Relaxed surfaces of PtNaRhO4 (Imma)

Miller indices refer to the conventional cell with roughly a = 6.3 Å, b = 6.2 Å, c = 8.8 Å. A slab's termination, or an adsorbate's site, needn't be the most stable one. Unless it was free, the lattice is the bulk crystal's, which may come from another functional.

A (110) slab (12 Na, 48 O, 12 Pt and 12 Rh atoms), relaxed in r2SCAN:
84
Lattice="8.8397 0 0 0 8.8393 0 0 0 28.0788" pbc="T T F"
O 6.334 8.775 8.247
O 4.614 7.018 8.325
Na 6.487 2.311 8.427
O 0.077 2.506 8.405
O 1.814 4.241 8.377
Pt 6.5 6.778 8.408
Rh 4.369 0.094 8.558
Na 8.658 0.117 8.591
Pt 2.042 2.338 8.644
Rh 8.708 4.487 8.585
O 2.255 0.246 8.72
O 4.119 2.146 8.677
O 6.645 4.71 8.773
O 8.436 6.493 8.826
Na 3.373 5.485 9.382
O 4.188 0.181 10.508
O 8.61 4.563 10.541
O 2.355 1.98 10.606
Rh 4.373 2.209 10.735
Pt 2.179 8.807 10.729
Pt 6.585 4.43 10.786
Rh 8.822 6.598 10.784
O 6.389 2.362 10.855
O 4.572 4.243 10.945
O 2.072 6.788 10.882
O 0.172 8.616 10.903
O 6.909 6.366 11.038
Na 1.049 3.298 11.838
Na 5.461 7.762 11.806
O 4.58 2.314 12.775
O 6.438 4.136 12.799
O 0.231 6.751 12.796
O 2.054 8.602 12.758
Pt 6.605 2.135 12.904
Pt 2.233 6.586 12.933
Rh 0.001 8.791 12.94
Rh 4.401 4.363 12.973
O 6.804 0.113 13.124
O 8.627 1.985 13.071
O 2.365 4.567 13.147
O 4.25 6.401 13.112
Na 7.705 5.501 13.983
Na 3.285 1.034 14.096
O 6.785 1.968 14.932
O 8.67 0.135 14.967
O 4.207 4.55 15.007
O 2.384 6.422 14.955
Rh 8.821 2.172 15.105
Rh 4.421 6.583 15.139
Pt 6.653 8.789 15.146
Pt 2.185 4.4 15.175
O 2.018 2.399 15.28
O 0.16 4.222 15.304
O 6.473 6.773 15.32
O 4.651 8.624 15.283
Na 5.469 3.238 16.241
Na 1.041 7.613 16.273
O 2.49 0.169 17.041
O 0.152 2.292 17.134
O 1.97 4.173 17.224
O 4.592 6.758 17.176
O 6.492 8.587 17.197
Pt 2.165 2.105 17.293
Rh 8.793 4.326 17.344
Rh 4.402 8.776 17.295
Pt 6.599 6.568 17.35
O 4.19 1.973 17.538
O 6.774 4.555 17.473
O 8.608 6.355 17.571
Na 7.793 1.05 18.697
O 4.016 0.043 19.253
O 2.225 1.826 19.306
Pt 6.462 4.197 19.435
O 8.539 4.39 19.402
O 6.675 6.289 19.359
Rh 4.288 2.048 19.494
Na 4.239 6.418 19.487
Rh 8.789 6.442 19.521
O 6.233 2.295 19.701
O 4.497 4.029 19.674
Na 2.067 4.224 19.652
Pt 2.08 8.596 19.671
O 1.914 6.599 19.832
O 0.194 8.356 19.754

A (110) slab (6 Na, 24 O, 6 Pt and 6 Rh atoms), relaxed in r2SCAN with the first 14 atoms held:
42
Lattice="6.2505 0 0 -0.0003 6.2505 0 0 0 27.16" pbc="T T F"
O 3.161 0.271 11.83
O 3.159 2.892 11.844
Rh 1.585 1.585 12.016
Pt 4.71 1.585 12.016
O 0.011 0.278 12.187
O 0.009 2.899 12.202
Na 3.166 4.699 13.121
O 4.966 1.606 14.039
O 1.337 1.604 14.054
Rh 0.03 0.03 14.226
Pt 0.029 3.155 14.226
O 1.343 4.704 14.412
O 4.973 4.706 14.397
Na 3.143 1.611 15.33
O 6.098 3.489 7.416
O 6.083 5.874 7.444
Rh 4.538 4.679 7.607
Pt 1.345 4.682 7.726
O 2.968 3.414 7.792
O 2.965 6.002 7.8
Na 0.039 1.564 8.448
O 4.409 4.704 9.565
O 1.837 4.705 9.693
Pt 3.113 0.023 9.793
Rh 3.111 3.125 9.799
O 1.806 1.562 9.984
O 4.443 1.563 9.975
Na 6.2 4.723 10.893
O 0.048 6.03 16.238
O 0.052 3.409 16.296
Pt 1.601 4.755 16.437
Rh 4.724 4.752 16.437
O 3.171 6.009 16.494
O 3.157 3.462 16.68
Na 0.046 1.354 17.711
O 1.83 4.94 18.45
O 4.51 4.948 18.476
Pt 3.18 0.306 18.616
Rh 3.185 3.344 18.644
O 1.933 1.83 18.871
O 4.426 1.829 18.891
Na 0.033 3.745 19.216

A (001) slab (6 Na, 24 O, 6 Pt and 6 Rh atoms), relaxed in r2SCAN with the first 14 atoms held:
42
Lattice="6.2355 0 0 0 6.2651 0 0 0 27.1848" pbc="T T F"
O 1.559 1.81 11.83
O 1.559 4.455 11.83
Rh 0 3.133 12.019
Rh 3.118 3.133 12.019
O 4.677 1.81 12.208
O 4.677 4.455 12.208
Na 1.559 0 13.102
O 3.38 3.133 14.062
O 5.973 3.133 14.062
Pt 4.677 1.566 14.229
Pt 4.677 4.699 14.229
O 3.38 0 14.395
O 5.973 0 14.395
Na 1.559 3.133 15.355
O 4.677 1.181 7.5
O 4.677 5.084 7.5
Rh 3.155 0 7.678
Rh 6.199 0 7.678
O 1.559 1.297 7.797
O 1.559 4.968 7.797
Na 4.677 3.133 8.458
O 0.269 0 9.638
O 2.849 0 9.638
Pt 1.559 1.58 9.8
Pt 1.559 4.685 9.8
O 0.256 3.133 9.968
O 2.862 3.133 9.968
Na 4.677 0 10.93
O 4.677 1.326 16.262
O 4.677 4.939 16.262
Rh 0.011 0 16.436
Rh 3.106 0 16.436
O 1.559 1.26 16.546
O 1.559 5.005 16.546
Na 4.677 3.133 17.68
O 0.252 0 18.457
O 2.866 0 18.457
Pt 1.559 1.614 18.687
Pt 1.559 4.651 18.687
O 0.336 3.133 19.005
O 2.782 3.133 19.005
Na 4.677 0 19.674

A (101) slab (8 Na, 32 O, 8 Pt and 8 Rh atoms), relaxed in r2SCAN:
56
Lattice="6.2355 0 0 0 10.8347 0 0 0 25.0429" pbc="T T F"
Pt 1.559 1.169 7.381
Na 4.677 9.878 8.025
Na 1.559 4.564 8.053
O 1.559 2.442 8.827
O 0.206 0.034 8.881
O 2.912 0.034 8.881
O 4.677 2.741 9.006
O 1.559 8.106 8.986
O 3.244 5.501 9.079
O 6.109 5.501 9.079
O 4.677 7.951 9.11
Pt 1.559 9.917 9.95
Rh 3.127 1.787 9.965
Rh 6.226 1.787 9.965
Pt 4.677 4.524 10.006
Rh 3.149 7.201 9.979
Rh 6.204 7.201 9.979
O 1.559 0.866 10.933
O 4.677 6.306 11.023
O 4.677 1.176 11.137
O 3.364 3.434 11.156
O 5.989 3.434 11.156
O 1.559 6.63 11.169
O 0.266 8.891 11.159
O 2.851 8.891 11.159
Na 1.559 4.529 11.796
Na 4.677 9.927 11.883
Pt 4.677 2.673 12.514
Pt 1.559 8.128 12.529
Na 1.559 0.874 13.159
Na 4.677 6.272 13.247
O 3.384 1.91 13.884
O 5.969 1.91 13.884
O 4.677 4.171 13.874
O 0.247 7.367 13.887
O 2.871 7.367 13.887
O 1.559 9.625 13.906
O 1.559 4.495 14.02
O 4.677 9.935 14.11
Pt 1.559 6.278 15.037
Pt 4.677 0.884 15.093
Rh 0.031 3.6 15.064
Rh 3.086 3.6 15.064
Rh 0.009 9.014 15.078
Rh 3.109 9.014 15.078
O 1.559 2.85 15.933
O 0.126 5.3 15.964
O 2.992 5.3 15.964
O 1.559 8.06 16.037
O 4.677 2.695 16.057
O 4.677 8.36 16.216
O 3.324 10.767 16.162
O 6.03 10.767 16.162
Na 1.559 0.923 17.018
Na 4.677 6.237 16.99
Pt 4.677 9.632 17.662

A (011) slab (12 Na, 48 O, 12 Pt and 12 Rh atoms), relaxed in r2SCAN:
84
Lattice="6.2505 0 0 -0.0293 10.843 0 0 0 30.1061" pbc="T T F"
Rh 0.108 0.088 7.498
Na -0.01 3.698 8.085
Na 3.083 8.944 8.052
O 6.219 1.554 8.786
O 1.284 10.042 8.755
O 4.816 10.035 8.83
O 3.133 1.842 8.994
O 1.701 4.599 9.018
O 4.536 4.606 9.049
O 3.115 7.048 9.031
O -0.012 7.203 8.998
Pt 4.665 0.898 9.949
Pt 6.204 9.01 9.943
Rh 1.572 0.911 9.952
Pt 3.114 3.625 9.998
Pt 1.546 6.315 9.994
Rh 4.637 6.299 9.975
O 6.201 10.822 10.897
O 3.084 5.411 10.991
O 3.123 0.275 11.094
O 1.784 2.53 11.122
O 4.447 2.524 11.132
O 6.219 5.719 11.149
O 1.265 8.022 11.122
O 4.924 8.008 11.122
Na -0.002 3.631 11.818
Na 3.104 9.024 11.848
Rh 3.108 1.784 12.504
Rh 6.217 7.236 12.512
Na 6.193 10.83 13.134
Na 3.085 5.402 13.202
O 1.79 1.029 13.898
O 4.417 1.022 13.884
O 3.091 3.3 13.874
O 1.273 6.462 13.892
O 4.906 6.469 13.908
O 6.203 8.753 13.902
O -0.009 3.615 14.079
O 3.103 9.037 14.092
Pt 1.537 2.695 15.044
Rh 4.668 2.696 15.045
Pt 6.221 5.413 15.053
Rh 1.523 8.129 15.061
Pt 4.654 8.13 15.062
Pt 3.081 10.834 15.053
O 3.088 1.788 16.014
O 6.2 7.211 16.027
O 6.239 2.073 16.204
O 1.285 4.357 16.198
O 4.918 4.364 16.214
O 3.1 7.525 16.232
O 1.774 9.804 16.222
O 4.401 9.797 16.208
Na 3.107 5.424 16.904
Na 6.219 10.839 16.972
Rh 6.224 3.589 17.594
Rh 3.083 9.041 17.602
Na 3.087 1.802 18.258
Na 6.193 7.195 18.288
O 1.267 2.818 18.984
O 4.926 2.803 18.984
O 6.223 5.107 18.957
O 1.744 8.302 18.974
O 4.407 8.295 18.984
O 3.068 10.55 19.012
O 3.107 5.414 19.116
O 6.24 0.004 19.21
Rh 1.554 4.526 20.131
Pt 4.645 4.51 20.112
Pt 3.077 7.2 20.108
Pt 6.238 1.815 20.163
Pt 1.526 9.927 20.157
Rh 4.619 9.915 20.154
O 6.203 3.623 21.108
O 3.077 3.777 21.076
O 1.655 6.22 21.057
O 4.49 6.227 21.088
O 3.058 8.984 21.112
O 1.375 0.791 21.276
O 6.222 9.272 21.32
O 4.907 0.784 21.351
Na 6.201 7.127 22.021
Na 3.108 1.881 22.054
Rh 6.083 10.738 22.608

A (121) slab (16 Na, 64 O, 16 Pt and 16 Rh atoms), relaxed in r2SCAN with the first 44 atoms held:
112
Lattice="10.8347 0 0 3.5892 11.9746 0 0 0 25.4806" pbc="T T F"
Rh 3.623 0.507 10.911
Rh 9.04 0.507 10.911
Pt 4.52 3.5 10.911
Rh 5.417 6.494 10.911
Rh 10.835 6.494 10.911
Pt 6.315 9.488 10.911
Na 0.927 2.965 11.237
Na 2.722 8.953 11.237
O 3.75 5.348 11.302
O 5.545 11.336 11.302
O 3.012 2.333 11.623
O 4.807 8.32 11.623
O 8.121 2.147 11.737
O 9.916 8.134 11.737
O 9.167 5.622 11.751
O 10.962 11.609 11.751
Pt 6.331 1.319 12.242
Pt 8.126 7.306 12.242
O 4.542 0.49 12.747
O 5.29 3.002 12.733
O 6.336 6.478 12.747
O 7.085 8.99 12.733
O 9.651 0.304 12.861
O 11.445 6.291 12.861
O 10.707 3.276 13.182
Na 2.695 5.659 13.247
O 12.502 9.263 13.182
Na 4.49 11.646 13.247
Rh 3.623 2.13 13.573
Rh 9.04 2.13 13.573
Pt 9.937 5.124 13.573
Rh 5.417 8.118 13.573
Rh 10.835 8.118 13.573
Pt 11.732 11.111 13.573
Na 6.345 4.589 13.899
Na 8.139 10.576 13.899
O 7.373 0.985 13.964
O 9.167 6.972 13.964
O 8.429 3.957 14.285
O 10.224 9.944 14.285
O 1.956 1.258 14.412
O 2.704 3.77 14.399
O 3.75 7.245 14.412
O 4.498 9.757 14.399
O 4.577 0.336 7.208
O 6.371 6.323 7.208
Na 2.82 2.369 7.658
O 11.489 3.144 7.651
Na 4.614 8.356 7.658
O 13.284 9.131 7.651
O 10.773 0.113 7.872
O 12.568 6.1 7.872
Pt 10.057 2.016 8.344
Rh 10.904 4.937 8.259
Rh 5.509 5.191 8.278
Pt 11.852 8.003 8.344
Rh 12.698 10.924 8.259
Rh 7.303 11.178 8.278
Na 6.293 1.118 8.439
Na 8.088 7.105 8.439
O 9.305 3.804 8.571
O 11.1 9.791 8.571
O 8.453 0.812 8.959
O 10.248 6.799 8.959
O 2.62 0.612 9.136
O 3.782 4.013 9.075
O 4.415 6.6 9.136
O 5.576 10.001 9.075
Pt 2.707 5.671 9.579
Pt 4.501 11.659 9.579
O 11.725 4.859 10.042
O 13.52 10.846 10.042
O 10.697 1.324 10.141
O 12.492 7.311 10.141
O 6.015 4.671 10.165
O 7.81 10.659 10.165
O 5.302 1.649 10.5
Na 8.156 4.004 10.469
O 7.097 7.636 10.5
Na 9.95 9.991 10.469
Pt 0.917 2.933 14.929
Pt 2.712 8.92 14.929
O 9.963 2.053 15.405
O 10.689 4.611 15.414
O 11.757 8.04 15.405
O 12.483 10.598 15.414
O 4.221 1.899 15.482
O 6.016 7.886 15.482
O 5.26 4.932 15.773
O 7.055 10.92 15.773
Pt 2.69 0.715 16.231
Na 6.33 1.342 16.192
Rh 3.666 3.725 16.239
Rh 8.943 3.713 16.207
Pt 4.485 6.702 16.231
Na 8.124 7.33 16.192
Rh 5.461 9.712 16.239
Rh 10.737 9.701 16.207
O 1.96 2.601 16.641
O 3.755 8.589 16.641
Na 9.985 0.221 16.799
Na 11.779 6.209 16.799
O 3.104 5.488 16.885
O 4.898 11.476 16.885
O 8.117 5.28 16.964
O 9.912 11.268 16.964
Pt 6.562 4.079 17.09
Pt 8.357 10.066 17.09
O 8.002 2.786 17.578
O 4.924 3.299 17.635
O 9.797 8.774 17.578
O 6.719 9.287 17.635

A (110) slab (24 Na, 96 O, 24 Pt and 24 Rh atoms), relaxed in r2SCAN:
168
Lattice="12.5009 0 0 0.0005 12.5009 0 0 0 28.0788" pbc="T T F"
O 1.738 1.844 8.224
O 7.988 8.094 8.224
O 1.712 4.302 8.299
O 7.963 10.552 8.299
Na 3.307 0.056 8.408
O 7.979 1.995 8.355
Pt 0.21 3.139 8.386
O 7.98 4.45 8.383
Na 9.558 6.307 8.408
O 1.729 8.246 8.355
Pt 6.46 9.389 8.386
O 1.73 10.7 8.383
Rh 3.239 3.121 8.534
Rh 9.49 9.371 8.534
Na 0.222 0.072 8.567
Pt 6.472 3.18 8.622
Rh 9.529 3.197 8.562
Na 6.473 6.322 8.567
Pt 0.222 9.43 8.622
Rh 3.279 9.448 8.562
O 4.868 1.847 8.653
O 4.842 4.508 8.697
O 11.118 8.098 8.653
O 11.093 10.759 8.697
O 11.139 1.971 8.803
O 11.145 4.499 8.751
O 4.889 8.221 8.803
O 4.895 10.75 8.751
Na 7.755 0.012 9.359
Na 1.505 6.263 9.359
O 3.428 3.187 10.484
O 9.651 3.213 10.518
O 9.679 9.438 10.484
O 3.401 9.464 10.518
O 5.998 3.212 10.583
O 12.248 9.462 10.583
Rh 4.732 1.622 10.712
Pt 4.698 4.759 10.706
Rh 10.983 7.873 10.712
Pt 10.949 11.01 10.706
O 3.415 0.088 10.832
Rh 10.94 1.624 10.761
Pt 10.989 4.738 10.763
O 9.666 6.339 10.832
Rh 4.689 7.874 10.761
Pt 4.739 10.989 10.763
O 6.03 0.044 10.922
O 9.596 0.012 10.86
O 12.233 0.063 10.88
O 3.346 6.263 10.86
O 5.983 6.313 10.88
O 12.281 6.295 10.922
O 12.129 3.139 11.013
O 5.879 9.39 11.013
Na 1.638 3.179 11.783
Na 7.852 3.203 11.815
Na 7.889 9.429 11.783
Na 1.602 9.454 11.815
O 4.642 4.993 12.735
O 10.893 11.244 12.735
O 10.872 1.34 12.774
O 4.659 1.403 12.752
O 10.886 5.051 12.777
O 4.622 7.591 12.774
O 10.91 7.654 12.752
O 4.635 11.301 12.777
Pt 9.34 0.041 12.911
Pt 3.101 0.097 12.881
Rh 12.478 0.06 12.917
Pt 3.09 6.292 12.911
Rh 6.228 6.311 12.917
Pt 9.352 6.348 12.881
Rh 6.235 0.081 12.951
O 7.816 5.024 13.049
Rh 12.486 6.331 12.951
O 1.566 11.274 13.049
O 1.531 1.387 13.1
O 7.82 1.376 13.125
O 1.532 4.997 13.09
O 1.569 7.626 13.125
O 7.781 7.637 13.1
O 7.783 11.248 13.09
Na 10.953 3.19 13.961
Na 4.703 9.44 13.961
Na 4.67 3.223 14.072
Na 10.921 9.473 14.072
O 0.226 0.052 14.944
O 2.856 0.089 14.908
O 9.117 0.051 14.933
O 2.867 6.301 14.933
O 6.477 6.303 14.944
O 9.106 6.34 14.908
O 6.504 0.086 14.985
O 0.254 6.336 14.985
Pt 1.521 1.61 15.123
Rh 1.54 4.747 15.117
Rh 7.811 4.755 15.083
Pt 7.772 7.86 15.123
Rh 1.561 11.006 15.083
Rh 7.791 10.998 15.117
Pt 7.827 1.621 15.153
Pt 1.577 7.872 15.153
O 2.82 3.142 15.26
O 0.223 3.162 15.298
O 6.531 3.155 15.257
O 9.134 3.18 15.281
O 0.281 9.406 15.257
O 2.883 9.43 15.281
O 6.473 9.412 15.298
O 9.071 9.393 15.26
Na 4.683 0.122 16.219
Na 10.934 6.372 16.219
Na 10.909 0.158 16.251
Na 4.659 6.409 16.251
O 4.619 4.398 17.02
O 10.87 10.649 17.02
O 7.775 4.55 17.111
O 1.524 10.801 17.111
O 1.492 1.866 17.173
O 7.819 1.935 17.201
O 1.543 4.503 17.154
O 7.743 8.116 17.173
O 1.569 8.186 17.201
O 7.793 10.753 17.154
Rh 3.104 3.209 17.273
Pt 12.49 3.218 17.328
Pt 6.218 3.259 17.27
Rh 9.353 3.252 17.321
Rh 3.103 9.503 17.321
Pt 6.239 9.468 17.328
Rh 9.354 9.46 17.273
Pt 12.469 9.509 17.27
O 4.693 1.92 17.515
O 10.918 1.948 17.549
O 10.942 4.518 17.451
O 4.668 8.199 17.549
O 10.944 8.171 17.515
O 4.692 10.768 17.451
Na 1.492 0.025 18.674
Na 7.743 6.275 18.674
O 3.451 3.409 19.23
O 9.701 9.659 19.23
O 5.979 3.415 19.282
O 12.239 3.362 19.337
O 5.988 9.612 19.337
O 12.23 9.665 19.282
O 9.578 3.388 19.38
Pt 10.91 4.992 19.412
O 3.327 9.638 19.38
Pt 4.66 11.243 19.412
Rh 4.677 1.799 19.471
Rh 10.851 1.76 19.5
Na 1.552 4.992 19.466
Rh 4.601 8.01 19.5
Rh 10.928 8.049 19.471
Na 7.803 11.243 19.466
Na 7.786 1.828 19.625
Pt 4.619 4.98 19.648
Na 1.536 8.078 19.625
Pt 10.869 11.231 19.648
O 3.475 0.248 19.679
O 5.93 0.249 19.651
O 12.032 0.232 19.735
O 5.782 6.483 19.735
O 9.726 6.499 19.679
O 12.181 6.5 19.651
O 9.574 0.258 19.809
O 3.324 6.508 19.809
